Relaxed structures: Fd-3m YRh2(100) on Pnma CaSnO3(100)

3 cells of YRh2(100) on 2 of CaSnO3(100), with [011] along [001]; the film is strained by +4.2% and −0.6% in the plane and −2.0% along its normal. The learned potential PET-MAD placed the film on the substrate, for up to three pairs of terminations. DFT then relaxed up to 6 Å on each side of the interface, with the rest of the substrate held and the rest of the film rigid, and the same atoms of each slab alone.

The strained slab of Fd-3m YRh2(100) alone (42 Rh and 21 Y atoms), relaxed in r2SCAN+rVV10:
63
Lattice="5.5101 0 0 0 15.7708 0 0 0 25.6" pbc="T T F"
Y 2.698 6.936 6.95
Y 2.695 1.681 6.951
Y 2.678 12.194 6.957
Rh 4.966 0.292 7.813
Rh 4.96 3.07 7.812
Rh 4.967 5.55 7.812
Rh 4.96 8.328 7.813
Rh 4.967 10.808 7.813
Rh 4.961 13.583 7.813
Y 2.225 4.309 8.848
Y 2.226 9.563 8.849
Y 2.225 14.825 8.849
Rh 0.924 1.683 9.497
Rh 0.924 6.939 9.497
Rh 0.923 12.196 9.498
Rh 3.67 1.681 9.64
Rh 3.67 6.937 9.639
Rh 3.669 12.194 9.639
Y 4.978 4.311 10.524
Y 4.978 9.568 10.524
Y 4.978 14.824 10.524
Rh 2.22 0.367 11.44
Rh 2.22 2.997 11.439
Rh 2.22 5.623 11.439
Rh 2.22 8.253 11.439
Rh 2.22 10.88 11.44
Rh 2.22 13.51 11.439
Y 4.986 1.682 12.385
Y 4.986 6.939 12.385
Y 4.986 12.196 12.385
Rh 0.853 4.311 13.279
Rh 3.608 4.31 13.279
Rh 0.853 9.567 13.279
Rh 3.608 9.567 13.279
Rh 0.853 14.824 13.279
Rh 3.608 14.823 13.279
Y 2.23 1.683 14.199
Y 2.23 6.94 14.199
Y 2.23 12.197 14.199
Rh 4.984 0.335 15.134
Rh 4.987 3.022 15.132
Rh 4.984 5.592 15.134
Rh 4.987 8.278 15.132
Rh 4.984 10.849 15.134
Rh 4.987 13.536 15.132
Y 2.231 4.311 16.063
Y 2.231 9.568 16.063
Y 2.231 14.825 16.063
Rh 0.826 1.679 16.93
Rh 3.632 1.683 16.924
Rh 0.826 6.936 16.93
Rh 3.632 6.94 16.924
Rh 0.826 12.193 16.93
Rh 3.632 12.197 16.924
Y 4.983 4.315 17.972
Y 4.983 9.572 17.972
Y 4.983 14.829 17.972
Rh 2.232 0.323 18.617
Rh 2.231 3.028 18.616
Rh 2.232 5.58 18.617
Rh 2.231 8.285 18.616
Rh 2.232 10.836 18.617
Rh 2.231 13.542 18.616

The interface (28 Ca, 84 O, 42 Rh, 28 Sn and 21 Y atoms), relaxed in r2SCAN+rVV10:
203
Lattice="5.5101 0 0 0 15.7708 0 0 0 46.08" pbc="T T F"
O 3.823 0.141 7.044
O 3.823 3.803 7.043
O 3.823 8.026 7.044
O 3.823 11.688 7.043
O 0.665 1.971 7.703
Ca 2.985 5.915 7.68
O 0.665 9.856 7.703
Ca 2.985 13.8 7.68
Sn 5.473 0.09 8.088
Ca 2.873 1.973 8.064
Sn 5.473 3.852 8.088
O 5.249 5.913 8.13
Sn 5.473 7.975 8.088
Ca 2.873 9.858 8.064
Sn 5.473 11.737 8.088
O 5.249 13.798 8.13
O 1.73 4.329 9.032
O 1.729 7.498 9.033
O 1.73 12.215 9.032
O 1.729 15.384 9.033
O 4.532 0.382 9.845
O 4.531 3.558 9.842
O 4.532 8.267 9.845
O 4.531 11.444 9.842
Ca 0.1 5.914 10.531
Ca 0.1 13.8 10.531
O 2.195 1.971 10.555
O 2.195 9.856 10.555
Sn 2.762 0.019 10.803
Sn 2.761 3.922 10.803
Sn 2.762 7.905 10.803
Sn 2.761 11.807 10.803
O 3.309 5.913 10.968
O 3.309 13.799 10.968
Ca 5.467 1.971 11.198
Ca 5.467 9.857 11.198
O 1.115 4.371 11.974
O 1.115 7.458 11.974
O 1.115 12.257 11.974
O 1.115 15.343 11.974
O 3.842 0.425 12.528
O 3.842 3.517 12.528
O 3.842 8.311 12.528
O 3.842 11.403 12.528
Ca 2.678 5.914 13.363
Ca 2.678 13.799 13.363
O 0.57 1.971 13.451
O 0.57 9.857 13.451
Sn 0 0 13.669
Sn 0 3.943 13.669
Sn 0 7.885 13.669
Sn 0 11.828 13.669
O 4.94 5.914 13.886
O 4.94 13.799 13.886
Ca 2.832 1.971 13.975
Ca 2.832 9.857 13.975
O 1.668 4.368 14.81
O 1.668 7.46 14.81
O 1.668 12.254 14.81
O 1.668 15.345 14.81
O 4.423 0.425 15.369
O 4.423 3.517 15.369
O 4.423 8.311 15.369
O 4.423 11.403 15.369
Ca 0.077 5.914 16.204
Ca 0.077 13.799 16.204
O 2.185 1.971 16.293
O 2.185 9.857 16.293
Sn 2.755 0 16.51
Sn 2.755 3.943 16.51
Sn 2.755 7.885 16.51
Sn 2.755 11.828 16.51
O 3.325 5.914 16.728
O 3.325 13.799 16.728
Ca 5.433 1.971 16.816
Ca 5.433 9.857 16.816
O 1.087 4.368 17.651
O 1.087 7.46 17.651
O 1.087 12.254 17.651
O 1.087 15.345 17.651
O 3.842 0.425 18.21
O 3.842 3.517 18.21
O 3.842 8.311 18.21
O 3.842 11.403 18.21
Ca 2.678 5.914 19.045
Ca 2.678 13.799 19.045
O 0.57 1.971 19.134
O 0.57 9.857 19.134
Sn 0 0 19.352
Sn 0 3.943 19.352
Sn 0 7.885 19.352
Sn 0 11.828 19.352
O 4.94 5.914 19.569
O 4.94 13.799 19.569
Ca 2.832 1.971 19.658
Ca 2.832 9.857 19.658
O 1.668 4.368 20.493
O 1.668 7.46 20.493
O 1.668 12.254 20.493
O 1.668 15.345 20.493
O 4.415 0.422 21.039
O 4.416 3.49 21.026
O 4.415 8.335 21.022
O 4.399 11.415 21.033
Ca 0.109 5.907 21.872
Ca 0.072 13.8 21.908
O 2.188 9.849 21.979
O 2.22 1.973 22.054
Sn 2.772 3.964 22.164
Sn 2.765 7.891 22.168
Sn 2.744 11.828 22.211
Sn 2.761 15.745 22.192
O 3.36 5.924 22.296
Ca 5.42 9.87 22.446
Ca 5.436 1.979 22.479
O 3.333 13.79 22.46
O 1.13 4.398 23.347
O 1.119 7.391 23.342
O 1.062 12.26 23.327
O 1.112 15.329 23.398
O 3.935 0.435 23.831
O 3.9 11.315 23.845
O 3.934 3.647 23.859
O 3.914 8.231 23.856
Ca 2.763 5.929 24.548
O 0.594 2.029 24.718
O 0.641 9.81 24.655
Ca 2.639 13.861 24.765
Ca 2.807 2.033 24.975
Sn 0.035 0.058 25.136
Sn 0.091 3.959 25.135
Sn 0.102 7.903 25.08
Sn 0.028 11.732 25.07
Ca 2.805 9.759 25.196
O 4.958 13.754 25.324
O 4.901 5.929 25.464
O 1.937 7.536 26.044
O 1.909 11.981 25.951
O 1.814 4.508 26.099
O 1.939 15.759 26.07
Rh 4.502 13.144 27.342
Rh 4.519 2.498 27.391
Rh 4.358 5.13 27.43
Rh 4.289 7.854 27.418
Rh 4.513 10.56 27.541
Rh 4.382 15.736 27.543
Y 1.586 6.089 27.615
Y 1.621 0.885 27.972
Y 1.726 11.829 28.019
Rh 3.059 3.702 29.18
Rh 0.286 3.756 29.245
Rh 0.318 9.013 29.152
Rh 2.99 9.114 29.175
Rh 3.08 14.213 29.255
Rh 0.304 14.274 29.255
Y 4.407 6.41 29.895
Y 4.414 1.178 30.052
Y 4.468 11.631 30.068
Rh 1.689 5.126 30.93
Rh 1.653 2.427 31.003
Rh 1.662 7.682 30.95
Rh 1.671 10.345 31.018
Rh 1.666 12.938 31.02
Rh 1.668 15.63 30.981
Y 4.414 3.815 31.87
Y 4.431 8.976 31.864
Y 4.422 14.282 31.912
Rh 0.297 1.13 32.824
Rh 3.052 1.129 32.824
Rh 0.297 6.387 32.824
Rh 3.052 6.386 32.824
Rh 0.297 11.644 32.824
Rh 3.052 11.643 32.824
Y 1.675 3.759 33.719
Y 1.675 9.016 33.719
Y 1.675 14.273 33.719
Rh 4.431 2.452 34.666
Rh 4.432 5.056 34.666
Rh 4.431 7.709 34.666
Rh 4.432 10.313 34.666
Rh 4.431 12.966 34.666
Rh 4.432 15.57 34.666
Y 1.673 1.132 35.567
Y 1.673 6.388 35.567
Y 1.673 11.645 35.567
Rh 0.301 3.753 36.564
Rh 3.036 3.757 36.553
Rh 0.301 9.01 36.564
Rh 3.036 9.014 36.553
Rh 0.301 14.267 36.564
Rh 3.036 14.271 36.553
Y 4.424 1.125 37.222
Y 4.424 6.382 37.222
Y 4.424 11.639 37.222
Rh 1.68 2.377 38.309
Rh 1.677 5.128 38.313
Rh 1.68 7.633 38.309
Rh 1.677 10.385 38.313
Rh 1.68 12.89 38.309
Rh 1.677 15.642 38.313
Y 4.427 3.751 39.07
Y 4.427 9.008 39.07
Y 4.427 14.265 39.07

The strained slab of Fd-3m YRh2(100) alone (42 Rh and 21 Y atoms), relaxed in r2SCAN+rVV10:
63
Lattice="5.5101 0 0 0 15.7708 0 0 0 25.6" pbc="T T F"
Rh 4.395 2.429 7.01
Rh 4.395 5.125 7.009
Rh 4.395 7.686 7.01
Rh 4.395 10.382 7.009
Rh 4.395 12.943 7.01
Rh 4.395 15.639 7.009
Y 1.64 1.149 7.61
Y 1.64 6.406 7.61
Y 1.64 11.663 7.61
Rh 0.274 3.778 8.735
Rh 3.006 3.778 8.734
Rh 0.274 9.034 8.735
Rh 3.006 9.035 8.734
Rh 0.274 14.291 8.735
Rh 3.006 14.292 8.734
Y 4.395 1.149 9.521
Y 4.395 6.406 9.521
Y 4.395 11.663 9.521
Rh 1.64 2.422 10.481
Rh 1.64 5.134 10.48
Rh 1.64 7.678 10.481
Rh 1.64 10.391 10.48
Rh 1.64 12.935 10.481
Rh 1.64 15.648 10.48
Y 4.395 3.778 11.417
Y 4.395 9.034 11.417
Y 4.395 14.291 11.417
Rh 3.017 1.15 12.348
Rh 0.262 1.15 12.348
Rh 0.262 6.407 12.348
Rh 3.017 6.407 12.348
Rh 0.262 11.664 12.348
Rh 3.017 11.663 12.348
Y 1.64 3.779 13.243
Y 1.64 9.036 13.243
Y 1.64 14.293 13.243
Rh 4.396 2.473 14.191
Rh 4.397 5.077 14.19
Rh 4.396 7.73 14.191
Rh 4.397 10.334 14.19
Rh 4.396 12.986 14.191
Rh 4.397 15.59 14.19
Y 1.638 1.152 15.091
Y 1.638 6.409 15.091
Y 1.638 11.666 15.091
Rh 0.266 3.773 16.088
Rh 3.001 3.777 16.077
Rh 0.266 9.03 16.088
Rh 3.001 9.034 16.077
Rh 0.266 14.287 16.088
Rh 3.001 14.291 16.077
Y 4.389 1.145 16.746
Y 4.389 6.402 16.746
Y 4.389 11.659 16.746
Rh 1.645 2.397 17.833
Rh 1.642 5.149 17.837
Rh 1.645 7.654 17.833
Rh 1.642 10.405 17.837
Rh 1.645 12.911 17.833
Rh 1.642 15.662 17.837
Y 4.392 3.772 18.594
Y 4.392 9.029 18.594
Y 4.392 14.286 18.594

The interface (28 Ca, 84 O, 42 Rh, 28 Sn and 21 Y atoms), relaxed in r2SCAN+rVV10:
203
Lattice="5.5101 0 0 0 15.7708 0 0 0 46.08" pbc="T T F"
O 3.823 0.141 6.783
O 3.823 3.803 6.783
O 3.823 8.026 6.783
O 3.823 11.688 6.783
O 0.665 1.971 7.442
Ca 2.985 5.915 7.419
O 0.665 9.856 7.442
Ca 2.985 13.8 7.419
Sn 5.473 0.09 7.827
Ca 2.873 1.973 7.803
Sn 5.473 3.852 7.827
Sn 5.473 7.975 7.827
Ca 2.873 9.858 7.803
Sn 5.473 11.737 7.827
O 5.249 5.913 7.869
O 5.249 13.798 7.869
O 1.73 4.329 8.771
O 1.729 7.498 8.773
O 1.73 12.215 8.771
O 1.729 15.384 8.773
O 4.532 0.382 9.584
O 4.531 3.558 9.582
O 4.532 8.267 9.584
O 4.531 11.444 9.582
O 2.195 1.971 10.294
Ca 0.1 5.914 10.271
O 2.195 9.856 10.294
Ca 0.1 13.8 10.271
Sn 2.762 0.019 10.542
Sn 2.761 3.922 10.543
Sn 2.762 7.905 10.542
Sn 2.761 11.807 10.543
O 3.309 5.913 10.708
O 3.309 13.799 10.708
Ca 5.467 1.971 10.937
Ca 5.467 9.857 10.937
O 1.115 4.371 11.713
O 1.115 7.458 11.714
O 1.115 12.257 11.713
O 1.115 15.343 11.714
O 3.842 0.425 12.267
O 3.842 3.517 12.267
O 3.842 8.311 12.267
O 3.842 11.403 12.267
Ca 2.678 5.914 13.102
Ca 2.678 13.799 13.102
O 0.57 1.971 13.19
O 0.57 9.857 13.19
Sn 0 0 13.408
Sn 0 3.943 13.408
Sn 0 7.885 13.408
Sn 0 11.828 13.408
O 4.94 5.914 13.626
O 4.94 13.799 13.626
Ca 2.832 1.971 13.714
Ca 2.832 9.857 13.714
O 1.668 4.368 14.549
O 1.668 7.46 14.549
O 1.668 12.254 14.549
O 1.668 15.345 14.549
O 4.423 0.425 15.108
O 4.423 3.517 15.108
O 4.423 8.311 15.108
O 4.423 11.403 15.108
Ca 0.077 5.914 15.943
Ca 0.077 13.799 15.943
O 2.185 1.971 16.032
O 2.185 9.857 16.032
Sn 2.755 0 16.249
Sn 2.755 3.943 16.249
Sn 2.755 7.885 16.249
Sn 2.755 11.828 16.249
O 3.325 5.914 16.467
O 3.325 13.799 16.467
Ca 5.433 1.971 16.555
Ca 5.433 9.857 16.555
O 1.087 4.368 17.39
O 1.087 7.46 17.39
O 1.087 12.254 17.39
O 1.087 15.345 17.39
O 3.842 0.425 17.95
O 3.842 3.517 17.95
O 3.842 8.311 17.95
O 3.842 11.403 17.95
Ca 2.678 5.914 18.785
Ca 2.678 13.799 18.785
O 0.57 1.971 18.873
O 0.57 9.857 18.873
Sn 0 0 19.091
Sn 0 3.943 19.091
Sn 0 7.885 19.091
Sn 0 11.828 19.091
O 4.94 5.914 19.308
O 4.94 13.799 19.308
Ca 2.832 1.971 19.397
Ca 2.832 9.857 19.397
O 1.668 4.368 20.232
O 1.668 7.46 20.232
O 1.668 12.254 20.232
O 1.668 15.345 20.232
O 4.417 0.383 20.799
O 4.418 3.509 20.789
O 4.399 8.29 20.772
O 4.416 11.407 20.787
Ca 0.073 5.909 21.579
Ca 0.065 13.857 21.6
O 2.18 1.97 21.702
O 2.2 9.853 21.671
Sn 2.748 3.945 21.926
Sn 2.734 7.88 21.932
Sn 2.768 11.828 21.946
Sn 2.742 15.759 21.981
O 3.341 5.916 22.124
Ca 5.45 9.8 22.106
Ca 5.418 1.947 22.212
O 3.35 13.787 22.271
O 1.093 4.449 23.047
O 1.029 7.439 23.012
O 1.066 12.301 22.96
O 1.079 15.29 23.16
O 3.869 0.516 23.612
O 3.827 3.613 23.665
O 3.775 8.224 23.679
O 3.809 11.238 23.661
O 0.66 9.825 24.316
O 0.666 2.04 24.413
Ca 2.792 5.919 24.432
Sn 0.056 11.743 24.567
Sn 0.067 3.982 24.738
Sn 0.021 7.895 24.736
Ca 2.639 13.869 24.671
Sn 0.019 0.074 24.86
Ca 2.841 2.074 25.101
O 4.91 13.558 25.108
O 4.987 5.938 25.208
Ca 2.757 9.691 25.209
O 1.67 11.891 25.821
O 1.967 0.022 25.899
O 1.728 4.413 25.93
O 1.755 7.512 25.852
Rh 5.166 3.25 27.238
Y 0.948 6.011 27.218
Rh 5.128 8.898 27.176
Rh 4.948 14.176 27.178
Y 1.051 0.681 27.708
Y 0.928 11.505 27.765
Rh 3.528 10.061 28.729
Rh 3.562 2.156 28.812
Rh 3.708 4.75 28.767
Rh 3.712 7.457 28.768
Rh 3.66 12.699 28.804
Rh 3.628 15.306 28.893
Y 0.961 8.652 29.615
Y 0.971 3.507 29.653
Y 0.883 14.012 29.809
Rh 2.221 6.096 30.488
Rh 5.009 6.094 30.545
Rh 4.922 0.853 30.643
Rh 2.189 11.336 30.589
Rh 4.924 11.341 30.589
Rh 2.175 0.878 30.653
Y 3.666 3.498 31.434
Y 3.66 8.706 31.418
Y 3.594 13.973 31.49
Rh 0.798 2.19 32.411
Rh 0.869 4.793 32.398
Rh 0.851 7.429 32.376
Rh 0.81 10.027 32.398
Rh 0.803 12.663 32.416
Rh 0.798 15.319 32.463
Y 3.588 0.837 33.351
Y 3.588 6.094 33.351
Y 3.588 11.351 33.351
Rh 2.21 3.465 34.246
Rh 4.965 3.466 34.246
Rh 2.21 8.722 34.246
Rh 4.965 8.722 34.246
Rh 2.21 13.978 34.246
Rh 4.965 13.979 34.246
Y 0.832 0.899 35.147
Y 0.832 6.156 35.147
Y 0.832 11.413 35.147
Rh 3.588 2.14 36.118
Rh 3.591 4.754 36.118
Rh 3.588 7.397 36.118
Rh 3.591 10.011 36.118
Rh 3.588 12.654 36.118
Rh 3.591 15.268 36.118
Y 0.835 3.582 36.955
Y 0.835 8.839 36.955
Y 0.835 14.096 36.955
Rh 2.172 0.867 37.88
Rh 5.012 0.869 37.878
Rh 2.172 6.124 37.88
Rh 5.012 6.126 37.878
Rh 2.172 11.381 37.88
Rh 5.012 11.383 37.878
Y 3.589 3.499 38.801
Y 3.589 8.756 38.801
Y 3.589 14.013 38.801
Rh 0.842 2.537 39.365
Rh 0.842 7.794 39.365
Rh 0.842 13.051 39.365

The strained slab of Fd-3m YRh2(100) alone (42 Rh and 21 Y atoms), relaxed in r2SCAN+rVV10:
63
Lattice="5.5101 0 0 0 15.7708 0 0 0 25.6" pbc="T T F"
Rh 5.359 3.41 6.771
Rh 5.359 8.667 6.772
Rh 5.359 13.924 6.771
Y 0.905 0.791 7.26
Y 0.906 6.047 7.26
Y 0.906 11.304 7.26
Rh 3.627 4.704 8.249
Rh 3.627 9.96 8.249
Rh 3.627 15.217 8.249
Rh 3.629 2.136 8.26
Rh 3.629 7.393 8.26
Rh 3.629 12.649 8.26
Y 0.955 3.422 9.171
Y 0.955 8.678 9.171
Y 0.955 13.935 9.171
Rh 2.189 0.786 10.008
Rh 4.978 0.786 10.026
Rh 2.189 6.043 10.008
Rh 4.978 6.043 10.025
Rh 2.189 11.3 10.008
Rh 4.978 11.3 10.026
Y 3.651 3.415 10.904
Y 3.652 8.672 10.904
Y 3.652 13.929 10.904
Rh 0.837 2.116 11.865
Rh 0.837 4.739 11.892
Rh 0.837 7.373 11.865
Rh 0.837 9.996 11.892
Rh 0.837 12.63 11.865
Rh 0.837 15.253 11.892
Y 3.593 0.782 12.809
Y 3.593 6.039 12.809
Y 3.593 11.296 12.809
Rh 2.215 3.41 13.704
Rh 4.971 3.411 13.704
Rh 2.215 8.667 13.704
Rh 4.971 8.668 13.704
Rh 2.215 13.924 13.704
Rh 4.971 13.925 13.704
Y 0.838 0.844 14.605
Y 0.838 6.101 14.605
Y 0.838 11.358 14.605
Rh 3.593 2.085 15.576
Rh 3.597 4.699 15.576
Rh 3.593 7.342 15.576
Rh 3.597 9.956 15.576
Rh 3.593 12.599 15.576
Rh 3.597 15.213 15.576
Y 0.841 3.527 16.413
Y 0.841 8.784 16.413
Y 0.841 14.041 16.413
Rh 2.178 0.812 17.338
Rh 5.018 0.815 17.336
Rh 2.178 6.069 17.338
Rh 5.018 6.072 17.336
Rh 2.178 11.326 17.338
Rh 5.018 11.329 17.336
Y 3.594 3.444 18.259
Y 3.594 8.701 18.259
Y 3.594 13.958 18.259
Rh 0.847 2.483 18.823
Rh 0.847 7.74 18.823
Rh 0.847 12.997 18.823
